Relaxed structures: P-3m1 MgBr2(0001) on Cmcm BaPdS2(010)

6 cells of MgBr2(0001) on 2 of BaPdS2(010), with [1-100] along [100]; the film is strained by +2.3% and −2.3% in the plane and +0.5% along its normal. The learned potential PET-MAD placed the film on the substrate, for up to three pairs of terminations. DFT then relaxed up to 6 Å on each side of the interface, with the rest of the substrate held and the rest of the film rigid, and the same atoms of each slab alone.

The interface (20 Ba, 36 Br, 18 Mg, 20 Pd and 40 S atoms), relaxed in r2SCAN+rVV10:
134
Lattice="0 6.7771 0 -11.2096 0 0 0 0 56" pbc="T T F"
Ba -9.815 3.394 6.599
Ba -4.21 3.394 6.599
S -7.008 1.616 6.933
S -1.403 1.616 6.933
S -7.008 5.174 6.935
S -1.403 5.174 6.935
Pd -8.404 0.006 7.986
Pd -5.609 0.007 7.983
Pd -2.799 0.006 7.986
Pd -0.004 0.007 7.983
S -9.808 1.62 9.054
S -4.203 1.62 9.054
S -9.81 5.168 9.054
S -4.205 5.168 9.054
Ba -7.004 3.389 9.63
Ba -1.399 3.389 9.63
Ba -9.808 0 11.757
Ba -4.204 0 11.757
S -7.006 1.78 12.334
S -1.401 1.78 12.334
S -7.006 4.997 12.334
S -1.401 4.997 12.334
Pd -8.407 3.389 13.362
Pd -5.605 3.389 13.362
Pd -2.802 3.389 13.362
Pd 0 3.389 13.362
S -9.808 1.78 14.39
S -4.204 1.78 14.39
S -9.808 4.997 14.39
S -4.204 4.997 14.39
Ba -7.006 0 14.967
Ba -1.401 0 14.967
Ba -9.808 3.389 17.09
Ba -4.204 3.389 17.09
S -7.006 1.609 17.667
S -1.401 1.609 17.667
S -7.006 5.168 17.667
S -1.401 5.168 17.667
Pd -8.407 0 18.695
Pd -5.605 0 18.695
Pd -2.802 0 18.695
Pd 0 0 18.695
S -9.808 1.609 19.723
S -4.204 1.609 19.723
S -9.808 5.168 19.723
S -4.204 5.168 19.723
Ba -7.006 3.389 20.3
Ba -1.401 3.389 20.3
Ba -9.808 0 22.424
Ba -4.204 0 22.424
S -7.006 1.78 23
S -1.401 1.78 23
S -7.006 4.997 23
S -1.401 4.997 23
Pd -8.407 3.389 24.029
Pd -5.605 3.389 24.029
Pd -2.802 3.389 24.029
Pd 0 3.389 24.029
S -9.808 1.78 25.057
S -4.204 1.78 25.057
S -9.808 4.997 25.057
S -4.204 4.997 25.057
Ba -7.006 0 25.633
Ba -1.401 0 25.633
Ba -9.799 3.388 27.763
Ba -4.218 3.389 27.778
S -7.005 1.609 28.346
S -1.403 1.606 28.309
S -7.005 5.17 28.349
S -1.402 5.178 28.312
Pd -8.409 0.001 29.402
Pd -5.601 0.001 29.413
Pd -2.804 0.003 29.392
Pd -0.001 0.004 29.38
S -9.815 1.596 30.44
S -4.197 1.601 30.444
S -9.818 5.187 30.436
S -4.194 5.182 30.443
Ba -1.372 3.39 30.738
Ba -7.053 3.387 30.808
Br -7.418 0.024 33.914
Br -9.297 3.433 33.935
Br -11.196 0.017 33.958
Br -3.682 0.015 33.996
Br -5.545 3.428 33.98
Br -1.842 3.422 34.059
Mg -9.302 1.159 35.392
Mg -5.557 1.138 35.453
Mg -1.832 1.109 35.517
Mg -11.142 4.589 35.501
Mg -7.44 4.568 35.468
Mg -3.71 4.608 35.53
Br -7.441 2.295 36.929
Br -11.144 2.303 36.953
Br -3.71 2.308 36.982
Br -9.284 5.71 36.969
Br -5.591 5.694 37
Br -1.813 5.675 37.034
Br -11.169 0.105 40.231
Br -7.432 0.105 40.231
Br -3.696 0.105 40.231
Br -9.3 3.493 40.231
Br -5.564 3.493 40.231
Br -1.827 3.493 40.231
Mg -9.3 1.237 41.729
Mg -5.564 1.237 41.729
Mg -1.827 1.237 41.729
Mg -11.169 4.625 41.729
Mg -7.432 4.625 41.729
Mg -3.696 4.625 41.729
Br -11.169 2.368 43.228
Br -7.432 2.368 43.228
Br -3.696 2.368 43.228
Br -9.301 5.757 43.228
Br -5.564 5.757 43.228
Br -1.827 5.757 43.228
Br -11.175 0.182 46.452
Br -7.438 0.182 46.452
Br -3.702 0.182 46.452
Br -9.306 3.57 46.452
Br -5.57 3.57 46.452
Br -1.833 3.57 46.452
Mg -9.307 1.321 47.946
Mg -5.571 1.321 47.946
Mg -1.835 1.321 47.946
Mg -11.176 4.709 47.946
Mg -7.439 4.709 47.946
Mg -3.703 4.709 47.946
Br -11.174 2.455 49.45
Br -7.437 2.455 49.45
Br -3.701 2.455 49.45
Br -9.306 5.843 49.45
Br -5.569 5.843 49.45
Br -1.833 5.843 49.45

The strained slab of P-3m1 MgBr2(0001) alone (36 Br and 18 Mg atoms), relaxed in r2SCAN+rVV10:
54
Lattice="0 6.7771 0 -11.2096 0 0 0 0 28.8" pbc="T T F"
Br -7.418 0.001 6.672
Br -3.68 0 6.672
Br -9.285 3.388 6.67
Br -5.548 3.388 6.67
Br -1.812 3.386 6.67
Br -11.152 6.772 6.673
Mg -9.286 1.139 8.178
Mg -5.55 1.139 8.177
Mg -1.813 1.138 8.177
Mg -11.155 4.529 8.173
Mg -7.418 4.526 8.175
Mg -3.681 4.526 8.176
Br -11.154 2.275 9.672
Br -7.416 2.272 9.673
Br -3.68 2.272 9.673
Br -9.284 5.66 9.673
Br -5.548 5.659 9.672
Br -1.812 5.659 9.673
Br -11.157 0.11 12.911
Br -7.421 0.11 12.911
Br -3.684 0.11 12.911
Br -9.289 3.499 12.911
Br -5.552 3.499 12.911
Br -1.816 3.499 12.911
Mg -9.289 1.242 14.409
Mg -5.553 1.242 14.409
Mg -1.816 1.242 14.409
Mg -11.157 4.631 14.409
Mg -7.421 4.631 14.409
Mg -3.684 4.631 14.409
Br -11.157 2.374 15.908
Br -7.421 2.374 15.908
Br -3.684 2.374 15.908
Br -9.289 5.762 15.908
Br -5.553 5.762 15.908
Br -1.816 5.762 15.908
Br -11.163 0.187 19.131
Br -7.427 0.187 19.131
Br -3.69 0.187 19.131
Br -9.295 3.576 19.131
Br -5.558 3.576 19.131
Br -1.822 3.576 19.131
Mg -9.296 1.326 20.626
Mg -5.559 1.326 20.626
Mg -1.823 1.326 20.626
Mg -11.164 4.715 20.626
Mg -7.428 4.715 20.626
Mg -3.691 4.715 20.626
Br -11.162 2.46 22.13
Br -7.426 2.46 22.13
Br -3.689 2.46 22.13
Br -9.294 5.849 22.13
Br -5.558 5.849 22.13
Br -1.821 5.849 22.13
